Relaxed surfaces of HfTi5C3 (C2/m)

Miller indices refer to the conventional cell with roughly a = 9.7 Å, b = 7.1 Å, c = 8.0 Å, beta = 115.7°. A slab's termination, or an adsorbate's site, needn't be the most stable one. Unless it was free, the lattice is the bulk crystal's, which may come from another functional.

A (31-3) slab (30 C, 10 Hf and 50 Ti atoms), relaxed in r2SCAN with the first 30 atoms held:
90
Lattice="9.5301 0 0 -3.1836 11.2229 0 0 0 25.9367" pbc="T T F"
C 1.581 1.193 11.024
C 4.765 1.194 11.027
C 7.928 1.192 11.02
Ti 1.566 5.02 11.273
Ti 4.75 5.023 11.283
Hf 7.97 5.015 11.26
Ti -0.005 11.087 11.519
Ti 3.163 11.08 11.484
Ti 6.331 11.063 11.452
C 6.389 9.05 12.112
C -0.063 9.095 12.241
C 3.163 9.072 12.176
Ti 6.331 7.058 12.834
Ti -0.005 7.081 12.9
Ti 3.163 7.064 12.869
Hf 1.54 1.906 13.093
Ti 4.759 1.899 13.07
Ti 7.943 1.902 13.08
C -1.602 5.729 13.329
C 1.581 5.73 13.332
C 4.744 5.728 13.326
Ti -1.617 9.556 13.579
Ti 1.567 9.559 13.588
Hf 4.786 9.551 13.566
Ti -0.005 4.4 13.825
Ti 3.163 4.393 13.79
Ti 6.331 4.377 13.758
C 6.389 2.363 14.418
C -0.063 2.408 14.547
C 3.163 2.385 14.482
Ti -0.032 8.985 8.016
Ti 3.176 8.973 8.01
Ti 6.345 8.973 8.012
C -1.61 7.746 8.533
C 1.578 7.73 8.453
C 4.756 7.749 8.523
Hf 4.703 3.768 8.561
Ti 1.635 3.836 8.686
Ti 7.944 3.781 8.661
Hf 1.589 0.365 9.013
Ti 4.77 0.295 9.18
Ti 7.914 0.299 9.163
Ti -0.007 6.532 9.21
Ti 3.172 6.493 9.187
Ti 6.328 6.541 9.262
C 0.001 10.188 9.618
C 3.169 10.189 9.594
C 6.316 10.18 9.586
C 0.036 4.496 9.739
C 6.331 4.493 9.76
C 3.158 4.515 9.899
Ti -0.017 2.513 10.554
Ti 3.174 2.533 10.639
Ti 6.35 2.518 10.597
Hf 1.562 8.719 10.602
Ti -1.602 8.806 10.578
Ti 4.757 8.799 10.56
Ti 3.158 0.41 15.287
Ti 6.356 0.412 15.295
Ti -0.016 0.428 15.355
Hf -1.615 6.378 15.411
Ti 1.576 6.373 15.406
Ti 4.744 6.371 15.388
C -1.609 10.267 15.577
C 1.571 10.273 15.56
C 4.749 10.287 15.658
Ti 7.904 2.923 15.845
Ti 1.58 2.918 15.855
Hf 4.779 2.931 15.872
Ti -0.013 8.902 16.072
Ti 3.149 8.891 16.064
Ti 6.343 8.9 16.122
C 3.171 6.859 16.792
C 0.001 6.883 16.898
C 6.297 6.863 16.904
Ti 0.005 4.806 17.488
Ti 3.152 4.824 17.525
Ti 6.338 4.808 17.542
Ti -1.57 10.71 17.583
Ti 1.544 10.733 17.559
Hf 4.73 10.705 17.785
C 1.569 3.446 17.979
C 7.946 3.471 17.982
Ti -1.617 7.546 18.006
Ti 4.713 7.47 17.99
C 4.746 3.461 18.09
Hf 1.614 7.535 18.131
Ti -0.018 2.129 18.156
Ti 3.142 2.135 18.206
Ti 6.373 2.136 18.204

A (111) slab (18 C, 6 Hf and 30 Ti atoms), relaxed in r2SCAN with the first 22 atoms held:
54
Lattice="6.0024 0 0 1.385 10.5669 0 0 0 26.5199" pbc="T T F"
Ti 2.563 0.047 11.136
Ti 5.549 0.554 11.243
C 4.168 4.188 11.388
Ti 2.786 7.823 11.533
Ti 5.772 8.329 11.641
C 1.09 6.643 12.043
Ti 2.411 4.975 12.424
Ti 5.419 5.446 12.556
C 4.085 9.065 12.657
Ti 1.218 2.233 12.802
Hf 4.203 2.68 12.975
C 5.559 0.999 13.332
Hf 2.298 9.885 13.69
Ti 5.283 10.332 13.863
C 2.415 3.5 14.008
Ti 1.081 7.119 14.109
Ti 4.09 7.59 14.241
C 5.41 5.922 14.622
Ti 0.728 4.236 15.024
Ti 3.714 4.742 15.132
C 2.333 8.377 15.277
Ti 5.569 1.444 15.422
Ti 4.445 3.676 7.766
Ti 1.32 3.802 7.927
C 5.859 2.338 8.056
C 2.864 2.381 8.136
Ti 4.34 1.022 8.701
Ti 1.314 1.129 8.75
C 5.829 5.012 8.685
Ti 4.346 8.683 9.056
Hf 1.379 9.058 9.095
C 2.755 7.402 9.384
Hf 4.12 5.74 9.822
Ti 1.102 6.13 9.936
C 5.628 9.902 10.102
Ti 2.854 2.997 10.22
Ti 5.857 3.311 10.262
C 1.253 1.71 10.78
Ti 2.573 1.979 15.542
C 3.873 0.284 15.896
Ti 6.566 9.193 16.29
Ti 3.561 9.652 16.419
C 0.852 2.723 16.507
Ti 5.426 6.394 16.697
Hf 2.404 6.91 16.938
C 3.753 5.194 17.294
Hf 5.073 3.478 17.586
Ti 2.11 3.957 17.579
Ti 3.922 0.71 17.937
Ti 0.985 1.225 17.948
C 6.573 7.733 17.934
Ti 4.816 8.517 18.627
C 3.611 10.196 18.566
Ti 1.809 9.179 18.791

A (13-1) slab (30 C, 10 Hf and 50 Ti atoms), relaxed in r2SCAN with the first 30 atoms held:
90
Lattice="9.5301 0 0 -0.0206 11.5316 0 0 0 25.5575" pbc="T T F"
C 1.582 1.082 11.325
C 4.765 1.085 11.324
C 7.949 1.088 11.323
Hf 4.786 10.533 11.995
Ti 7.913 10.546 11.991
Ti 1.567 10.555 11.988
Ti 6.347 5.218 12.224
Ti 9.514 5.183 12.229
Ti 3.179 5.25 12.208
C 3.163 9.134 12.446
C 9.467 9.199 12.425
C 6.389 9.069 12.467
Ti 0 1.518 12.669
Ti 3.168 1.486 12.685
Ti 6.362 1.553 12.663
Hf 1.54 7.735 12.897
Ti 4.759 7.712 12.904
Ti 7.943 7.722 12.901
C 7.928 5.648 13.569
C 1.581 5.652 13.568
C 4.765 5.655 13.567
Hf 1.623 3.568 14.24
Ti 4.75 3.581 14.235
Ti 7.934 3.591 14.232
Ti -0.005 9.817 14.452
Ti 3.163 9.785 14.468
Ti 6.331 9.75 14.474
C 3.226 2.104 14.711
C 0 2.169 14.69
C 6.304 2.234 14.669
Hf 1.629 1.553 7.632
Ti 4.747 1.397 7.704
Ti 7.938 1.474 7.751
C 3.204 0.034 7.887
C 0.019 0.123 7.853
C 6.318 0.123 7.858
Ti 0.013 7.457 7.857
Ti 3.16 7.454 7.877
Ti 6.328 7.463 7.859
Ti 0.026 4.156 8.238
Ti 3.121 4.229 8.211
Ti 6.36 4.174 8.226
Hf 7.917 10.18 8.265
Ti 1.577 10.231 8.391
Ti 4.751 10.203 8.414
C 1.584 8.101 8.984
C 4.743 8.087 8.99
C 7.937 8.087 8.988
Ti 1.565 6.015 9.776
Ti 4.752 6.012 9.751
Hf 7.964 6.017 9.81
Ti 0.001 0.578 9.999
Ti 3.162 0.554 10.008
Ti 6.372 0.586 9.992
C 0.034 4.508 10.243
C 3.121 4.627 10.204
C 6.353 4.56 10.215
Ti 3.16 8.543 10.408
Ti 6.338 8.53 10.41
Ti 0 8.595 10.389
Ti 1.592 3.134 10.525
Hf 4.724 3.133 10.506
Ti 7.949 3.115 10.521
Ti 1.597 0.779 15.134
Ti 4.786 0.787 15.126
Hf 7.907 0.8 15.135
Ti 6.333 5.825 15.143
Ti 9.518 5.823 15.159
Ti 3.2 5.851 15.158
C 1.591 10.272 15.893
C 4.735 10.26 15.903
C 7.926 10.287 15.962
C 4.756 4.438 16.112
C 7.938 4.446 16.114
C 1.594 4.424 16.22
Ti 1.583 8.178 16.392
Ti 4.75 8.154 16.376
Hf 7.953 8.159 16.378
Ti 6.349 3.118 16.545
Ti 3.207 3.075 16.58
Ti 9.502 3.082 16.559
Ti 0.033 10.906 17.036
Ti 3.163 10.936 17.008
Ti 6.289 10.912 17.037
C 3.162 6.968 17.142
C 0.038 6.89 17.18
C 6.323 6.918 17.183
Ti 1.615 5.722 17.71
Ti 7.927 5.663 17.681
Hf 4.741 5.623 17.844

A (310) slab (24 C, 8 Hf and 40 Ti atoms), relaxed in r2SCAN:
72
Lattice="7.9716 0 0 2.0952 11.476 0 0 0 24.7639" pbc="T T F"
Hf 4.072 10.874 7.684
Ti 8.161 1.995 7.845
Ti 5.43 3.405 7.833
Ti 3.466 5.823 7.827
Ti 6.831 9.6 7.827
Ti 8.76 7.212 7.935
C 3.96 0.051 8.218
C 3.308 3.788 8.213
C 7.408 3.923 8.259
C 6.709 7.618 8.32
C 2.767 7.782 8.258
C 10.034 11.453 8.285
Ti 3.148 1.826 9.048
Hf 5.963 0.505 9.115
Ti 1.396 4.319 9.114
Ti 6.573 5.668 9.11
Ti 4.762 8.109 9.088
Ti 1.925 9.508 9.17
Ti 5.505 10.697 10.224
Ti 0.752 0.715 10.284
Ti 6.863 3.067 10.253
Hf 4.112 4.458 10.251
Ti 2.228 6.89 10.257
Ti 7.456 8.38 10.265
C 2.734 1.111 11.026
C 5.394 8.723 10.984
C 6.731 1.134 11.105
C 2.103 4.924 11.065
C 6.091 4.936 11.05
C 9.448 8.75 11.07
Ti 4.724 1.476 11.812
Ti 2.007 2.953 11.822
Hf 8.077 5.371 11.836
Ti 5.329 6.776 11.784
Ti 3.452 9.152 11.805
Ti 8.742 10.619 11.799
Ti 2.183 0.381 12.942
Hf 6.18 9.439 12.928
Ti 7.438 1.858 12.952
Ti 5.515 4.191 12.965
Ti 2.834 5.658 12.959
Ti 8.928 8.035 12.98
C 1.457 2.223 13.738
C 5.431 2.2 13.659
C 4.809 6.06 13.693
C 4.182 9.886 13.699
C 8.166 9.874 13.714
C 8.863 6.087 13.779
Ti 5.299 0.267 14.511
Ti 3.439 2.619 14.48
Ti 0.78 4.113 14.54
Ti 6.801 6.43 14.498
Ti 4.057 7.92 14.507
Hf 2.173 10.352 14.513
Hf 6.199 2.829 15.649
Ti 4.361 5.302 15.593
Ti 4.89 10.491 15.649
Ti 1.042 1.509 15.716
Ti 1.524 6.701 15.676
Ti 7.684 9.142 15.654
C 7.548 7.192 16.444
C 8.202 3.283 16.545
C 4.223 3.357 16.479
C 3.519 7.028 16.506
C 6.849 10.887 16.505
C 2.978 11.022 16.551
Ti 5.497 7.598 16.829
Ti 4.001 1.339 16.919
Ti 7.426 5.21 16.937
Ti 2.82 8.987 16.937
Ti 8.827 11.405 16.93
Hf 2.213 3.936 17.08

A (31-3) slab (30 C, 10 Hf and 50 Ti atoms), relaxed in r2SCAN with the first 33 atoms held:
90
Lattice="9.5301 0 0 -3.1836 11.2229 0 0 0 26.6587" pbc="T T F"
Ti 1.566 5.02 11.273
Ti 4.75 5.023 11.283
Hf 7.97 5.015 11.26
Ti -0.005 11.087 11.519
Ti 3.163 11.08 11.484
Ti 6.331 11.063 11.452
C 6.389 9.05 12.112
C -0.063 9.095 12.241
C 3.163 9.072 12.176
Ti 6.331 7.058 12.834
Ti -0.005 7.081 12.9
Ti 3.163 7.064 12.869
Hf 1.54 1.906 13.093
Ti 4.759 1.899 13.07
Ti 7.943 1.902 13.08
C -1.602 5.729 13.329
C 1.581 5.73 13.332
C 4.744 5.728 13.326
Ti -1.617 9.556 13.579
Ti 1.567 9.559 13.588
Hf 4.786 9.551 13.566
Ti -0.005 4.4 13.825
Ti 3.163 4.393 13.79
Ti 6.331 4.377 13.758
C 6.389 2.363 14.418
C -0.063 2.408 14.547
C 3.163 2.385 14.482
Ti 6.331 0.371 15.14
Ti -0.005 0.394 15.206
Ti 3.163 0.378 15.175
Hf -1.644 6.442 15.398
Ti 1.575 6.435 15.376
Ti 4.759 6.438 15.385
Ti 0 9.014 8.031
Ti 6.317 8.994 8.027
Ti 3.188 9.085 8.221
C -1.605 7.774 8.53
C 1.6 7.784 8.496
Hf 4.713 3.789 8.557
C 4.744 7.789 8.574
Ti 1.629 3.839 8.688
Ti 7.944 3.792 8.662
Hf 1.587 0.36 9.019
Ti 4.735 0.458 9.192
Ti 7.938 0.46 9.166
Ti -0.004 6.542 9.194
Ti 3.171 6.522 9.193
Ti 6.339 6.548 9.253
C 0.041 10.208 9.618
C 6.27 10.203 9.582
C 0.037 4.502 9.74
C 6.333 4.498 9.768
C 3.156 4.519 9.881
Ti -0.025 2.509 10.547
Ti 3.183 2.527 10.623
Ti 6.346 2.505 10.584
Ti -1.602 8.811 10.574
Hf 1.524 8.655 10.672
Ti 4.817 8.693 10.653
C 1.578 1.18 11.022
C 4.761 1.185 11.112
C 7.932 1.181 11.093
C 1.566 10.257 15.539
C -1.605 10.281 15.576
C 4.745 10.29 15.62
Ti 1.575 2.88 15.878
Hf 4.805 2.798 15.98
Ti 7.866 2.761 15.964
Ti 3.153 8.919 16.042
Ti -0.022 8.937 16.069
Ti 6.342 8.946 16.126
C 3.166 6.913 16.788
C -0.004 6.932 16.888
C 6.289 6.927 16.91
C 6.296 1.218 17.03
Ti -0.021 4.869 17.435
Ti 3.158 4.893 17.477
Ti 6.328 4.888 17.477
Ti -1.568 10.846 17.543
Ti 1.597 10.964 17.461
Hf 4.674 10.94 17.664
C 1.561 3.578 17.973
Ti -1.617 7.613 18.005
Ti 4.703 7.565 17.979
C 7.953 3.591 18.058
Hf 1.606 7.639 18.103
C 4.717 3.613 18.159
Ti 0.034 2.246 18.277
Ti 3.081 2.262 18.327
Ti 6.351 2.397 18.6

A (001) slab (24 C, 8 Hf and 40 Ti atoms), relaxed in r2SCAN:
72
Lattice="6.0024 0 0 -2.3327 11.4301 0 0 0 29.3787" pbc="T T F"
C 2.441 10.523 7.825
Ti 3.421 6.89 8.619
Ti 1.675 1.169 8.652
C 3.3 2.411 8.692
C -0.922 8.067 8.705
Ti 4.638 0.776 8.815
Hf 0.933 9.405 8.822
Hf 5.072 3.75 8.875
Ti 2.079 4.093 8.891
Ti 0.358 6.441 8.915
Ti 3.96 9.848 8.864
C 2.108 5.891 9.927
C 0.293 0.225 9.964
Ti 3.297 2.398 10.901
Ti -0.867 8.109 10.901
C 0.899 9.409 11.033
Ti 0.354 2.005 11.071
C 5.059 3.687 11.055
Ti 3.807 5.407 11.072
Ti 2.139 7.693 11.068
Ti -0.322 11.13 11.083
Ti 0.79 4.951 11.322
Ti 2.632 10.683 11.336
C 1.978 1.448 12.311
C 3.805 7.144 12.299
Hf 5.011 3.648 13.265
Hf 0.846 9.366 13.259
Ti 3.668 0.916 13.48
Ti 2.001 3.216 13.476
C 0.797 4.961 13.482
Ti -0.496 6.638 13.47
Ti 3.838 8.928 13.463
C 2.642 10.676 13.483
Ti 0.654 0.483 13.732
Ti 2.489 6.192 13.727
C 3.666 2.668 14.694
C -0.507 8.39 14.685
Ti 2.505 10.575 15.647
Ti 0.67 4.866 15.652
C 0.517 0.381 15.896
Ti 5.324 2.129 15.916
Ti 3.655 4.42 15.909
C 2.362 6.097 15.897
Ti 1.158 7.841 15.902
Ti -0.509 10.142 15.899
Hf 2.314 1.692 16.12
Hf 4.151 7.41 16.114
C -0.646 3.913 17.08
C 1.181 9.61 17.067
Ti 0.527 0.375 18.043
Ti 2.369 6.106 18.056
C 2.26 1.649 18.345
Ti 1.02 3.365 18.311
Ti -0.648 5.651 18.307
C 4.103 7.371 18.324
Ti 2.805 9.052 18.308
Ti 1.148 11.358 18.296
Ti 4.026 2.948 18.478
Ti -0.138 8.659 18.478
C 2.866 10.833 19.415
C 1.052 5.167 19.452
Ti 5.201 1.21 20.515
Ti 2.801 4.617 20.464
Ti 1.08 6.965 20.488
Hf 4.09 7.308 20.503
Hf 2.227 1.653 20.556
Ti -1.479 10.282 20.564
C 4.081 2.991 20.674
C -0.14 8.647 20.686
Ti 1.484 9.889 20.726
Ti -0.261 4.167 20.76
C 0.719 0.534 21.554

A (13-1) slab (30 C, 10 Hf and 50 Ti atoms), relaxed in r2SCAN with the first 33 atoms held:
90
Lattice="9.5301 0 0 -0.0206 11.5316 0 0 0 26.2195" pbc="T T F"
Ti 0 1.518 11.088
Ti 3.168 1.486 11.104
Ti 6.362 1.553 11.082
Hf 1.54 7.735 11.316
Ti 4.759 7.712 11.323
Ti 7.943 7.722 11.32
C 7.928 5.648 11.988
C 1.581 5.652 11.987
C 4.765 5.655 11.986
Hf 1.623 3.568 12.658
Ti 4.75 3.581 12.654
Ti 7.934 3.591 12.651
Ti -0.005 9.817 12.871
Ti 3.163 9.785 12.887
Ti 6.331 9.75 12.892
C 3.226 2.104 13.13
C 0 2.169 13.109
C 6.304 2.234 13.088
Ti 3.179 6.12 13.326
Ti 6.347 6.085 13.332
Ti 9.514 6.053 13.348
Ti 1.596 0.748 13.567
Ti 4.78 0.757 13.564
Hf 7.907 0.77 13.56
C 1.581 10.222 14.23
C 4.744 10.215 14.232
C 7.928 10.219 14.231
Ti 1.566 8.148 14.898
Hf 7.97 8.135 14.903
Ti 4.75 8.158 14.895
Ti 0 2.821 15.131
Ti 3.168 2.785 15.137
Ti 6.362 2.853 15.115
Ti 4.761 5.737 7.91
Hf 8.017 5.996 8.154
Ti 1.515 5.876 8.28
C 3.103 4.546 8.431
C 6.401 4.528 8.413
Ti 3.151 0.43 8.533
Ti 6.39 0.418 8.535
Ti 9.526 0.42 8.543
C 0.014 4.492 8.57
Ti 9.476 8.641 8.914
Ti 3.257 8.419 8.995
Ti 6.287 8.411 9.004
Ti 1.598 3.189 9.12
Hf 4.748 3.158 9.053
Ti 7.931 3.206 9.102
C 4.761 6.928 9.447
C 4.769 1.054 9.644
C 1.573 1.072 9.654
C 7.956 1.082 9.654
Ti 1.572 10.536 10.408
Ti 7.905 10.533 10.433
Ti 3.246 5.356 10.511
Ti 6.286 5.354 10.52
Hf 4.783 10.528 10.459
Ti 9.505 5.179 10.65
C 3.166 9.119 10.899
C 6.384 9.06 10.932
C 9.464 9.173 10.87
C 0.048 6.699 15.345
C 3.124 6.813 15.302
C 6.344 6.764 15.332
Ti 0.082 10.523 15.714
Ti 6.254 10.496 15.718
Ti 1.6 5.354 15.789
Hf 4.727 5.367 15.783
Ti 7.945 5.352 15.819
Ti 3.15 10.389 15.817
C 1.577 3.289 16.562
C 4.761 3.313 16.589
C 7.954 3.291 16.567
C 1.535 8.973 16.771
C 4.781 8.982 16.769
Ti 1.589 1.184 17.067
Hf 4.78 1.199 17.116
Ti 7.946 1.182 17.072
Ti 6.274 7.491 17.237
Ti 3.162 7.682 17.188
Ti 0.086 7.433 17.257
Ti 6.382 3.933 17.693
Ti 0.004 3.952 17.672
Ti 3.138 3.954 17.686
C 9.483 11.463 17.744
C 6.403 11.383 17.779
C 3.134 11.44 17.86
Ti 7.954 10.081 18.023
Ti 4.782 10.179 18.327
Hf 1.516 10.154 18.487

A (40-1) slab (30 C, 10 Hf and 50 Ti atoms), relaxed in r2SCAN with the first 27 atoms held:
90
Lattice="7.0732 0 0 -3.5366 14.5224 0 0 0 27.0107" pbc="T T F"
Ti 0 3.37 11.322
Ti 3.537 8.198 11.321
Hf 0 13.029 11.369
C 3.537 4.481 12.305
C 0 9.315 12.308
C 3.537 14.17 12.302
Hf 3.537 10.456 13.241
Ti 3.537 0.764 13.289
Ti 0 5.593 13.288
C 0 3.422 13.423
Ti 2.119 3.409 13.489
Ti 4.955 3.409 13.489
Ti -1.413 8.282 13.505
Ti 1.413 8.282 13.505
C 3.537 8.282 13.505
Ti -2.119 13.155 13.522
Ti 2.119 13.155 13.522
C 0 13.142 13.587
Ti 0 1.277 13.722
Ti 0 10.971 13.723
Hf 3.537 6.108 13.77
C 3.537 2.394 14.709
C 0 7.249 14.703
C 3.537 12.083 14.706
Hf 0 3.535 15.642
Ti 3.537 8.366 15.69
Ti 0 13.194 15.689
C 0 3.636 7.791
C 0 13.452 7.928
Hf 0 9.779 8.374
C 3.537 2.818 8.577
Ti 3.537 4.9 8.622
C 0 7.696 8.685
C 3.537 12.445 8.689
Ti 3.537 14.507 8.684
Ti 1.439 2.734 8.762
Ti 5.634 2.734 8.762
Ti -1.453 12.459 8.827
Ti 1.453 12.459 8.827
Ti 3.537 0.628 8.933
Hf 0 5.464 8.883
Ti 2.086 7.702 8.928
Ti 4.987 7.702 8.928
Ti 3.537 10.336 8.983
C 0 1.704 9.916
C 3.537 6.588 9.894
C 0 11.344 9.885
Hf 3.537 2.855 10.855
Ti 0 7.679 10.927
Ti 3.537 12.527 10.9
Ti -1.421 10.294 11.04
Ti 1.421 10.294 11.04
C 3.537 10.353 11.047
Ti 1.414 0.648 11.088
Ti 5.659 0.648 11.088
C 3.537 0.671 11.085
C 0 5.511 11.131
Ti 2.113 5.529 11.074
Ti 4.96 5.529 11.074
C 0 1.371 15.907
Ti 2.123 1.378 15.93
Ti 4.95 1.378 15.93
Ti -2.112 11.028 15.925
Ti 2.112 11.028 15.925
C 0 11.05 15.851
C 3.537 6.21 15.969
Ti -1.42 6.267 15.968
Ti 1.42 6.267 15.968
Ti 3.537 4.034 16.121
Ti 0 8.883 16.087
Hf 3.537 13.699 16.147
C 3.537 0.314 17.105
C 0 5.224 17.14
C 3.537 9.99 17.095
Ti 3.537 6.23 18.036
Ti 0 1.386 18.068
Ti -2.085 8.909 18.1
Ti 2.085 8.909 18.1
Hf 0 11.136 18.072
Ti 1.451 4.107 18.201
Ti 5.623 4.107 18.201
Ti -1.45 13.801 18.179
Ti 1.45 13.801 18.179
Ti 3.537 2.035 18.316
C 3.537 4.124 18.332
C 0 8.952 18.319
Ti 3.537 11.638 18.41
C 3.537 13.719 18.42
Hf 0 6.838 18.602
C 0 3.083 19.071

A (31-2) slab (24 C, 8 Hf and 40 Ti atoms), relaxed in r2SCAN:
72
Lattice="8.1346 0 0 3.7744 11.0382 0 0 0 25.2191" pbc="T T F"
Ti 7.506 5.666 7.341
C 8.355 3.93 7.707
Hf 6.154 0.513 7.76
Ti 0.675 1.884 7.801
Ti 10.177 6.63 7.972
Ti 5.213 7.395 8.237
C 5.794 5.415 8.343
C 8.125 0.002 8.416
Ti 3.696 2.247 8.732
Ti 6.556 3.424 8.679
Ti 8.168 8.551 8.681
C 3.453 7.307 9.27
Ti 10.905 9.334 9.32
Hf 5.705 10.405 9.318
C 5.58 1.738 9.444
Ti 9.405 4.211 9.484
Ti 4.073 5.248 9.589
C 6.311 8.232 9.654
C 3.176 3.489 10.246
Ti 4.758 0 10.274
Ti 7.516 1.14 10.304
Hf 6.92 6.042 10.304
C 9.146 9.018 10.454
Ti 9.851 7.003 10.567
Ti 2.203 1.783 11.059
Ti 5.08 2.865 11.197
C 8.801 5.294 11.248
Ti 4.578 7.77 11.19
C 6.634 10.807 11.261
Ti 7.297 8.805 11.437
Ti 7.862 3.562 12.008
Hf 2.588 4.576 12.092
C 8.536 1.549 12.152
Ti 10.174 9.493 12.223
C 6.341 7.079 12.257
Ti 4.799 10.568 12.302
Ti 5.434 5.306 12.917
Ti 8.193 6.381 12.996
C 3.892 8.794 12.962
Hf 3.87 0.259 13.128
C 6.057 3.286 13.067
Ti 6.73 1.273 13.212
Ti 2.936 7.069 13.782
Ti 1.378 1.97 14.023
C 3.598 5.066 13.959
Ti 5.654 8.103 14.03
C 9.566 10.579 13.971
Ti 4.255 3.052 14.16
Ti 8.516 8.87 14.652
C 9.221 6.855 14.765
Ti 7.077 3.695 14.916
Ti 1.7 4.835 14.945
Hf 11.447 9.831 14.915
C 3.282 1.346 14.973
C 3.922 7.641 15.565
Ti 6.16 10.625 15.63
Ti 5.188 0.624 15.736
C 9.013 3.097 15.775
Hf 4.527 5.468 15.901
Ti 7.462 6.54 15.899
C 6.779 8.567 15.949
Ti 8.036 1.411 16.541
Ti 2.762 2.588 16.487
Ti 10.199 7.322 16.538
C 6.468 4.833 16.803
C 4.439 10.458 16.877
Ti 5.02 8.478 16.982
Ti 8.19 9.244 17.247
Ti 5.783 2.951 17.418
C 6.238 0.905 17.512
Hf 8.439 4.322 17.459
Ti 10.861 10.207 17.878

A (110) slab (12 C, 4 Hf and 20 Ti atoms), relaxed in r2SCAN with the first 12 atoms held:
36
Lattice="6.0024 0 0 -2.7826 7.4702 0 0 0 25.2766" pbc="T T F"
Ti -0.22 5.618 11.199
Ti 2.766 5.995 11.554
C -0.082 3.504 11.691
C -1.54 7.267 11.734
Ti 2.916 1.086 11.919
Ti -0.078 1.42 12.276
Hf 4.132 3.666 13
Ti 1.115 3.958 13.381
C 4.168 1.552 13.57
C 2.776 5.287 13.57
Ti -1.565 6.617 13.76
Hf 1.42 6.909 14.14
Hf -0.102 2.021 7.484
Ti 2.915 2.518 7.989
C 4.594 3.72 7.985
C 5.791 0.078 8.2
Ti 0.244 4.888 8.382
Hf 3.286 5.401 8.64
Ti 4.232 0.13 9.516
Ti 1.21 0.486 9.736
C 2.902 1.75 9.885
C 1.494 5.508 9.929
Ti 4.637 3.054 10.102
Ti 1.593 3.41 10.407
Ti 2.457 1.687 14.914
Ti -0.569 1.978 15.183
C 1.112 3.318 15.416
C -0.368 7.072 15.484
Ti 2.764 4.622 15.604
Ti -0.255 4.944 15.833
Ti -2.097 7.114 16.627
Ti 3.783 0.243 16.969
C -1.855 5.016 17.103
C 5.504 1.329 17.294
Ti 1.117 2.551 17.31
Ti 4.21 3.051 17.546

A (001) slab (12 C, 4 Hf and 20 Ti atoms), relaxed in r2SCAN with the first 12 atoms held:
36
Lattice="6.0024 0 0 -1.8348 5.715 0 0 0 28.4161" pbc="T T F"
C 4.026 1.442 12.286
Hf 0.983 3.66 13.284
Ti 2.329 0.924 13.461
Ti 4 3.215 13.461
C -0.805 4.964 13.483
Ti 5.345 0.479 13.727
C 2.339 2.671 14.689
Ti -0.667 4.864 15.652
C 5.483 0.379 15.896
Ti 0.678 2.128 15.917
Ti 2.349 4.419 15.917
Hf 3.695 1.682 16.095
C -0.599 4.814 7.81
Ti 4.394 1.173 8.63
C 2.762 2.363 8.703
Ti 1.422 0.744 8.848
Hf 0.91 3.714 8.824
Ti 3.893 4.134 8.848
C 5.728 0.2 9.974
Ti 2.699 2.409 10.897
C 0.944 3.689 11.039
Ti -0.329 1.997 11.078
Ti 2.166 5.418 11.078
Ti -0.79 4.953 11.341
C 0.65 3.903 17.075
Ti 5.477 0.383 18.062
C 3.742 1.649 18.309
Ti -1.008 3.358 18.304
Ti 0.662 5.648 18.304
Ti 1.972 2.939 18.472
C -1.039 5.135 19.454
Ti 0.788 1.227 20.493
Hf 3.779 1.622 20.498
Ti 3.24 4.59 20.493
C 1.976 2.936 20.666
Ti 0.308 4.152 20.734
